Relaxed structures from a DFT study of HfF4 adsorbed on hydroxylated α-Al2O3(0001), with 15.3 bridging OH per nm²

They can include metastable forms and reference structures, such as a clean host or a free molecule. Learned potentials proposed many of the starting structures, and made any amorphous part.

The free adsorbate (4 F and 1 Hf atoms), relaxed in r2SCAN+rVV10:
5
pbc="F F F"
Hf 0 0 0
F -1.811 -0.475 0.227
F 0.675 0.696 1.618
F 0.143 1.305 -1.354
F 0.993 -1.527 -0.491

A slab (49 Al, 4 F, 21 H, 1 Hf and 84 O atoms), relaxed in r2SCAN+rVV10 with the first 35 atoms held:
159
Lattice="12.5758 0 0 -6.2879 10.891 0 0 0 28" pbc="T T F"
Al 0.001 0 5
Al 8.085 1.556 5
Al 3.594 3.112 5
Al -0.897 4.668 5
Al 7.187 6.224 5
Al 2.696 7.78 5
Al -1.796 9.335 5
O 11.002 0.59 5.137
O 1.299 1.069 5.137
O 3.871 1.453 5.137
O 6.511 2.146 5.137
O 9.383 2.625 5.137
O -0.621 3.009 5.137
O 2.019 3.702 5.137
O 4.892 4.181 5.137
O 7.464 4.565 5.137
O -2.472 5.258 5.137
O 0.401 5.737 5.137
O 2.972 6.121 5.137
O 5.612 6.814 5.137
O -4.091 7.293 5.137
O -1.519 7.677 5.137
O 1.121 8.369 5.137
O 3.994 8.848 5.137
O 6.565 9.233 5.137
O -3.37 9.925 5.137
O -0.498 10.404 5.137
O 2.074 10.789 5.137
Al 5.391 1.038 6.002
Al 0.899 2.594 6.002
Al 8.984 4.149 6.002
Al 4.492 5.705 6.002
Al 0.001 7.261 6.002
Al -4.49 8.817 6.002
Al 3.594 10.373 6.002
Al 2.695 0.519 6.277
Al 10.779 2.077 6.282
Al 6.289 3.629 6.28
Al 1.796 5.189 6.282
Al -2.692 6.74 6.282
Al 5.388 8.299 6.281
Al 0.901 9.854 6.281
O 4.279 0.06 7.275
O 6.79 0.558 7.279
O 9.597 0.938 7.281
O -0.216 1.623 7.274
O 2.296 2.115 7.272
O 5.104 2.487 7.275
O 7.867 3.181 7.282
O 10.38 3.673 7.277
O 0.614 4.046 7.277
O 3.376 4.736 7.277
O 5.891 5.226 7.283
O 8.695 5.599 7.282
O -1.11 6.288 7.281
O 1.406 6.785 7.281
O 4.211 7.157 7.282
O 6.97 7.842 7.286
O -3.094 8.331 7.277
O -0.278 8.713 7.277
O 2.481 9.406 7.282
O 4.995 9.895 7.277
O -4.777 10.264 7.276
Al 12.572 0.002 8.142
Al 3.59 3.115 8.14
Al -1.788 9.325 8.139
Al 8.086 1.56 8.157
Al -0.9 4.669 8.159
Al 7.186 6.218 8.151
Al 2.7 7.788 8.163
Al 5.396 1.031 8.603
Al 0.884 2.603 8.604
Al 8.984 4.153 8.616
Al 4.489 5.708 8.609
Al 0.017 7.257 8.62
Al -4.492 8.799 8.605
Al 3.591 10.388 8.62
O 1.113 0.953 9.441
O 3.855 1.654 9.438
O -3.182 9.812 9.44
O 8.363 0.135 9.475
O 11.191 0.494 9.463
O 6.691 2.037 9.451
O 9.188 2.534 9.479
O -0.623 3.236 9.454
O 2.203 3.579 9.466
O 4.69 4.07 9.454
O 7.452 4.781 9.491
O -2.286 5.149 9.469
O 0.239 5.627 9.467
O 2.99 6.344 9.475
O 5.799 6.705 9.48
O 8.298 7.167 9.473
O -1.514 7.896 9.452
O 1.318 8.259 9.473
O 3.813 8.752 9.46
O 6.575 9.452 9.474
O -0.688 10.298 9.476
Al 2.689 0.499 10.284
Al 10.774 2.096 10.423
Al 6.241 3.61 10.381
Al 1.833 5.2 10.409
Al -2.663 6.732 10.403
Al 5.387 8.32 10.389
Al 0.914 9.858 10.41
Al -0.011 0.018 10.714
Al 8.053 1.596 10.729
Al 3.546 3.08 10.712
Al -0.846 4.664 10.734
Al 7.191 6.234 10.711
Al 2.704 7.81 10.749
Al -1.792 9.322 10.706
O -0.377 1.56 11.521
O 5.083 2.682 11.509
O -2.946 8.219 11.517
O 6.901 0.471 11.589
H 4.836 0.565 11.65
O 9.575 1.164 11.62
O 2.439 1.915 11.624
H 1.531 2.281 11.636
O 7.579 3.111 11.633
O 0.696 4.201 11.557
O 3.162 4.582 11.645
O 5.971 5.173 11.622
O 8.71 5.709 11.625
O -1.311 6.181 11.607
O 1.59 6.67 11.617
O 4.254 7.446 11.641
O 6.829 7.78 11.605
O -0.265 8.889 11.565
O 2.28 9.341 11.617
H -4.619 9.5 11.635
O 5.146 9.799 11.564
O -4.728 10.472 11.627
O -2.238 10.873 11.629
O -1.942 3.554 11.655
H 8.193 3.85 11.696
H 4.582 6.546 11.735
H -0.595 6.83 11.696
H 3.013 9.974 11.672
H 9.844 4.081 11.804
H 4.036 4.972 11.761
H 7.19 0.246 12.477
H 9.705 1.561 12.485
H -0.298 1.657 12.478
H 5.134 2.48 12.453
H 0.79 4.378 12.494
H 6.248 4.807 12.468
H 8.883 6.097 12.488
H 1.925 6.427 12.484
H 6.45 7.682 12.482
H -3.037 8.32 12.477
H -0.113 9.034 12.499
H 5.213 9.608 12.499
Hf 2.695 0.496 13.504
F 0.916 1.307 13.736
F 4.319 1.594 13.712
F -3.423 9.427 13.721
F 2.709 0.486 15.416

A slab (49 Al, 4 F, 21 H, 1 Hf and 84 O atoms), relaxed in r2SCAN+rVV10 with the first 35 atoms held:
159
Lattice="12.5758 0 0 -6.2879 10.891 0 0 0 28" pbc="T T F"
Al 0.001 0 5
Al 8.085 1.556 5
Al 3.594 3.112 5
Al -0.897 4.668 5
Al 7.187 6.224 5
Al 2.696 7.78 5
Al -1.796 9.335 5
O 11.002 0.59 5.137
O 1.299 1.069 5.137
O 3.871 1.453 5.137
O 6.511 2.146 5.137
O 9.383 2.625 5.137
O -0.621 3.009 5.137
O 2.019 3.702 5.137
O 4.892 4.181 5.137
O 7.464 4.565 5.137
O -2.472 5.258 5.137
O 0.401 5.737 5.137
O 2.972 6.121 5.137
O 5.612 6.814 5.137
O -4.091 7.293 5.137
O -1.519 7.677 5.137
O 1.121 8.369 5.137
O 3.994 8.848 5.137
O 6.565 9.233 5.137
O -3.37 9.925 5.137
O -0.498 10.404 5.137
O 2.074 10.789 5.137
Al 5.391 1.038 6.002
Al 0.899 2.594 6.002
Al 8.984 4.149 6.002
Al 4.492 5.705 6.002
Al 0.001 7.261 6.002
Al -4.49 8.817 6.002
Al 3.594 10.373 6.002
Al 2.696 0.52 6.273
Al 10.778 2.078 6.28
Al 6.291 3.631 6.284
Al 1.797 5.189 6.283
Al -2.695 6.739 6.282
Al 5.389 8.296 6.282
Al 0.901 9.854 6.282
O 4.279 0.064 7.273
O 6.792 0.56 7.281
O 9.598 0.932 7.282
O -0.223 1.625 7.269
O 2.297 2.118 7.272
O 5.109 2.491 7.274
O 7.871 3.177 7.284
O 10.382 3.672 7.279
O 0.611 4.046 7.282
O 3.377 4.737 7.284
O 5.89 5.227 7.287
O 8.699 5.598 7.281
O -1.113 6.291 7.283
O 1.401 6.784 7.282
O 4.211 7.158 7.285
O 6.97 7.838 7.284
O -3.094 8.332 7.271
O -0.281 8.713 7.279
O 2.48 9.401 7.285
O 4.989 9.893 7.276
O -4.778 10.263 7.27
Al 12.569 0 8.123
Al 3.597 3.118 8.148
Al -1.794 9.328 8.134
Al 8.093 1.56 8.16
Al -0.906 4.672 8.162
Al 7.192 6.213 8.162
Al 2.699 7.778 8.159
Al 5.411 1.041 8.599
Al 0.88 2.613 8.6
Al 8.986 4.149 8.625
Al 4.495 5.706 8.626
Al 0.001 7.26 8.621
Al -4.504 8.791 8.597
Al 3.585 10.375 8.62
O 1.096 0.958 9.409
O 3.875 1.677 9.428
O -3.182 9.812 9.421
O 8.358 0.123 9.472
O 11.186 0.484 9.47
O 6.698 2.039 9.466
O 9.205 2.519 9.479
O -0.629 3.231 9.468
O 2.202 3.58 9.47
O 4.705 4.067 9.474
O 7.462 4.784 9.478
O -2.285 5.149 9.477
O 0.222 5.628 9.47
O 2.977 6.349 9.473
O 5.799 6.703 9.496
O 8.3 7.179 9.471
O -1.523 7.903 9.465
O 1.301 8.264 9.476
O 3.812 8.75 9.482
O 6.553 9.442 9.457
O -0.69 10.306 9.472
Al 2.689 0.53 10.207
Al 10.788 2.075 10.425
Al 6.282 3.619 10.421
Al 1.808 5.19 10.402
Al -2.688 6.747 10.424
Al 5.378 8.287 10.426
Al 0.901 9.86 10.422
Al 8.064 1.578 10.73
Al 3.573 3.114 10.734
Al -0.9 4.685 10.736
Al 7.181 6.22 10.736
Al 2.664 7.805 10.732
Al -1.797 9.352 10.697
Al 6.259 10.881 10.674
H -4.583 9.458 11.491
O -4.699 10.436 11.491
O 4.02 0.034 11.579
O 6.913 0.462 11.595
H 4.768 0.666 11.643
O 9.597 1.101 11.59
O -0.362 1.505 11.561
O 2.428 1.906 11.577
H 1.54 2.313 11.613
O 5.092 2.627 11.562
O 7.66 3.094 11.633
O -2.029 3.552 11.62
O 0.649 4.197 11.57
O 3.16 4.629 11.625
O 6.036 5.104 11.621
O 8.717 5.776 11.594
O -1.321 6.206 11.628
O 1.539 6.67 11.604
O 4.193 7.348 11.617
O 6.817 7.782 11.58
O -2.963 8.284 11.573
O -0.293 8.912 11.587
O 2.269 9.327 11.633
O 5.197 9.772 11.643
H 8.403 3.72 11.66
H 3.926 5.221 11.702
H -0.581 6.831 11.693
H 3.005 9.96 11.67
H 7.184 0.231 12.486
H 9.705 1.344 12.509
H -0.165 1.596 12.507
H 5.142 2.671 12.521
H -1.737 3.377 12.516
H 0.82 4.39 12.493
H 6.351 4.788 12.471
H 8.922 6.012 12.499
H 1.875 6.412 12.466
H 4.251 7.707 12.503
H 6.782 7.883 12.533
H -2.768 8.234 12.518
H -0.214 9.125 12.518
H 5.57 9.675 12.528
Hf 2.538 0.285 13.323
F 1.064 1.542 13.835
F -5.128 9.854 13.947
F -2.564 9.718 13.95
F 3.837 1.544 14.063

A slab (49 Al, 4 F, 21 H, 1 Hf and 84 O atoms), relaxed in r2SCAN+rVV10 with the first 35 atoms held:
159
Lattice="12.5758 0 0 -6.2879 10.891 0 0 0 28" pbc="T T F"
Al 0.001 0 5
Al 8.085 1.556 5
Al 3.594 3.112 5
Al -0.897 4.668 5
Al 7.187 6.224 5
Al 2.696 7.78 5
Al -1.796 9.335 5
O 11.002 0.59 5.137
O 1.299 1.069 5.137
O 3.871 1.453 5.137
O 6.511 2.146 5.137
O 9.383 2.625 5.137
O -0.621 3.009 5.137
O 2.019 3.702 5.137
O 4.892 4.181 5.137
O 7.464 4.565 5.137
O -2.472 5.258 5.137
O 0.401 5.737 5.137
O 2.972 6.121 5.137
O 5.612 6.814 5.137
O -4.091 7.293 5.137
O -1.519 7.677 5.137
O 1.121 8.369 5.137
O 3.994 8.848 5.137
O 6.565 9.233 5.137
O -3.37 9.925 5.137
O -0.498 10.404 5.137
O 2.074 10.789 5.137
Al 5.391 1.038 6.002
Al 0.899 2.594 6.002
Al 8.984 4.149 6.002
Al 4.492 5.705 6.002
Al 0.001 7.261 6.002
Al -4.49 8.817 6.002
Al 3.594 10.373 6.002
Al 2.696 0.521 6.272
Al 10.777 2.078 6.28
Al 6.291 3.631 6.285
Al 1.797 5.189 6.284
Al -2.695 6.739 6.281
Al 5.389 8.295 6.283
Al 0.901 9.854 6.281
O 4.278 0.064 7.273
O 6.792 0.56 7.281
O 9.598 0.932 7.282
O -0.224 1.625 7.268
O 2.298 2.119 7.273
O 5.109 2.49 7.275
O 7.871 3.176 7.284
O 10.381 3.671 7.279
O 0.61 4.046 7.282
O 3.376 4.736 7.284
O 5.89 5.227 7.289
O 8.699 5.598 7.282
O -1.114 6.291 7.283
O 1.4 6.784 7.282
O 4.212 7.157 7.287
O 6.97 7.837 7.284
O -3.094 8.332 7.27
O -0.281 8.713 7.277
O 2.48 9.4 7.286
O 4.989 9.892 7.276
O -4.778 10.263 7.269
Al 12.569 0 8.12
Al -1.794 9.328 8.129
Al 8.093 1.558 8.159
Al 3.597 3.12 8.15
Al -0.907 4.671 8.161
Al 7.192 6.211 8.168
Al 2.699 7.777 8.162
Al 5.411 1.041 8.598
Al 0.879 2.615 8.599
Al 8.983 4.148 8.625
Al 4.496 5.706 8.63
Al 0.002 7.258 8.62
Al -4.506 8.789 8.595
Al 3.585 10.372 8.621
O 1.094 0.96 9.405
O 3.875 1.677 9.429
O -3.182 9.811 9.419
O 8.358 0.122 9.474
O 11.184 0.484 9.471
O 6.697 2.037 9.467
O 9.205 2.518 9.479
O -0.629 3.229 9.471
O 2.199 3.578 9.473
O 4.701 4.065 9.476
O 7.462 4.782 9.481
O -2.286 5.146 9.477
O 0.22 5.627 9.469
O 2.973 6.348 9.471
O 5.802 6.704 9.501
O 8.302 7.178 9.47
O -1.525 7.9 9.462
O 1.299 8.264 9.478
O 3.811 8.748 9.484
O 6.553 9.442 9.454
O -0.689 10.304 9.468
Al 2.687 0.536 10.203
Al 10.788 2.075 10.424
Al 6.279 3.615 10.422
Al 1.806 5.19 10.403
Al -2.694 6.742 10.417
Al 5.379 8.285 10.435
Al 0.901 9.859 10.424
Al 8.064 1.575 10.729
Al 3.563 3.11 10.743
Al -0.901 4.686 10.736
Al 7.175 6.221 10.75
Al 2.662 7.806 10.737
Al -1.793 9.344 10.685
Al 6.26 10.88 10.668
H -4.537 9.465 11.428
O -4.692 10.433 11.469
O 4.032 0.024 11.571
O 6.912 0.46 11.596
H 4.777 0.66 11.639
O 9.6 1.103 11.595
O -0.345 1.509 11.562
O 2.43 1.893 11.589
H 1.529 2.268 11.628
O 5.086 2.616 11.564
O 7.659 3.088 11.635
O -2.028 3.551 11.622
O 0.645 4.204 11.574
O 3.157 4.629 11.628
O 6.028 5.09 11.615
O 8.717 5.778 11.595
O -1.326 6.211 11.625
O 1.534 6.67 11.604
O 4.187 7.337 11.601
O 6.774 7.75 11.607
O -2.972 8.289 11.575
O -0.298 8.909 11.588
O 2.265 9.328 11.636
O 5.196 9.775 11.638
H 8.397 3.718 11.663
H 3.925 5.221 11.692
H -0.583 6.834 11.689
H 3.005 9.956 11.677
H 7.185 0.224 12.485
H 9.686 1.369 12.511
H -0.217 1.511 12.522
H 5.142 2.678 12.522
H -1.724 3.376 12.514
H 0.815 4.418 12.492
H 6.328 4.799 12.479
H 8.916 6.005 12.504
H 1.869 6.419 12.468
H 4.31 7.616 12.509
H 7.046 8.09 12.467
H -2.74 8.2 12.509
H -0.244 9.136 12.519
H 5.554 9.633 12.522
Hf 2.605 0.163 13.313
F -4.926 9.521 13.808
F 1.029 1.238 13.878
F -2.379 9.714 13.963
F 3.786 1.512 14.078

A slab (49 Al, 21 H and 84 O atoms), relaxed in r2SCAN+rVV10 with the first 35 atoms held:
154
Lattice="12.5758 0 0 -6.2879 10.891 0 0 0 24" pbc="T T F"
Al 0.001 0 5
Al 8.085 1.556 5
Al 3.594 3.112 5
Al -0.897 4.668 5
Al 7.187 6.224 5
Al 2.696 7.78 5
Al -1.796 9.335 5
O 11.002 0.59 5.137
O 1.299 1.069 5.137
O 3.871 1.453 5.137
O 6.511 2.146 5.137
O 9.383 2.625 5.137
O -0.621 3.009 5.137
O 2.019 3.702 5.137
O 4.892 4.181 5.137
O 7.464 4.565 5.137
O -2.472 5.258 5.137
O 0.401 5.737 5.137
O 2.972 6.121 5.137
O 5.612 6.814 5.137
O -4.091 7.293 5.137
O -1.519 7.677 5.137
O 1.121 8.369 5.137
O 3.994 8.848 5.137
O 6.565 9.233 5.137
O -3.37 9.925 5.137
O -0.498 10.404 5.137
O 2.074 10.789 5.137
Al 5.391 1.038 6.002
Al 0.899 2.594 6.002
Al 8.984 4.149 6.002
Al 4.492 5.705 6.002
Al 0.001 7.261 6.002
Al -4.49 8.817 6.002
Al 3.594 10.373 6.002
Al 2.695 0.519 6.284
Al 10.781 2.075 6.282
Al 6.286 3.628 6.279
Al 1.797 5.186 6.282
Al -2.691 6.743 6.281
Al 5.39 8.301 6.281
Al 0.899 9.854 6.28
O 4.276 0.06 7.278
O 6.789 0.559 7.275
O 9.595 0.94 7.28
O -0.218 1.622 7.278
O 2.295 2.112 7.275
O 5.103 2.487 7.278
O 7.866 3.182 7.285
O 10.379 3.673 7.282
O 0.613 4.045 7.274
O 3.38 4.734 7.277
O 5.893 5.225 7.281
O 8.697 5.6 7.287
O -1.111 6.286 7.281
O 1.407 6.784 7.28
O 4.212 7.157 7.28
O 6.972 7.841 7.282
O -3.092 8.332 7.282
O -0.28 8.709 7.275
O 2.48 9.407 7.28
O 4.993 9.9 7.277
O -4.774 10.263 7.279
Al 8.079 1.555 8.148
Al 7.184 6.225 8.141
Al 0.003 0.004 8.154
Al 3.587 3.105 8.155
Al -0.892 4.665 8.155
Al 2.702 7.787 8.155
Al -1.792 9.329 8.15
Al 5.37 1.028 8.614
Al 0.898 2.583 8.618
Al 8.985 4.153 8.609
Al 4.488 5.702 8.6
Al 0.016 7.26 8.61
Al -4.487 8.821 8.617
Al 3.596 10.388 8.612
O 2.202 3.601 9.446
O 6.552 9.437 9.449
O 8.37 0.136 9.472
O 11.18 0.492 9.473
O 1.101 0.95 9.465
O 3.855 1.659 9.461
O 6.688 2.03 9.458
O 9.186 2.539 9.482
O -0.619 3.234 9.464
O 4.692 4.074 9.46
O 7.454 4.78 9.489
O -2.286 5.147 9.475
O 0.234 5.632 9.466
O 2.993 6.347 9.471
O 5.798 6.7 9.474
O 8.301 7.178 9.486
O -1.505 7.894 9.455
O 1.319 8.255 9.468
O 3.806 8.751 9.455
O -3.181 9.797 9.476
O -0.668 10.29 9.454
Al 10.777 2.092 10.401
Al 6.235 3.605 10.358
Al 1.836 5.197 10.388
Al -2.657 6.741 10.373
Al 5.382 8.321 10.368
Al 0.914 9.855 10.386
Al 2.683 0.491 10.479
Al 0.006 0.001 10.722
Al 8.052 1.59 10.718
Al 3.515 3.06 10.727
Al -0.845 4.668 10.732
Al 7.188 6.235 10.696
Al 2.699 7.808 10.737
Al -1.793 9.352 10.713
O 5.085 2.657 11.53
O 6.941 0.452 11.61
O 9.574 1.191 11.641
O -0.378 1.563 11.561
O 2.429 1.96 11.606
O 7.572 3.109 11.64
O 0.696 4.225 11.556
O 3.183 4.603 11.637
O 5.974 5.163 11.619
O 8.705 5.7 11.619
O -1.307 6.194 11.615
O 1.594 6.668 11.615
O 4.247 7.446 11.643
O 6.802 7.758 11.615
O -2.924 8.204 11.597
O -0.255 8.867 11.562
O 2.285 9.338 11.614
O 5.111 9.8 11.558
O -4.784 10.447 11.611
O -2.194 10.849 11.613
H 4.824 0.591 11.664
H 1.51 2.259 11.669
O -1.946 3.561 11.665
H 8.188 3.85 11.674
H 4.068 4.985 11.67
H 4.558 6.541 11.722
H -0.568 6.825 11.661
H -4.606 9.5 11.699
H 3.045 9.941 11.657
H 9.838 4.098 11.77
H 7.352 0.165 12.429
H 6.352 7.613 12.45
H -2.538 7.973 12.446
H -0.609 1.579 12.489
H 9.645 1.695 12.455
H 5.241 2.699 12.472
H 0.811 4.437 12.482
H 6.298 4.811 12.452
H 8.845 6.117 12.472
H 1.98 6.401 12.453
H -0.099 9.135 12.467
H 5.278 9.55 12.466
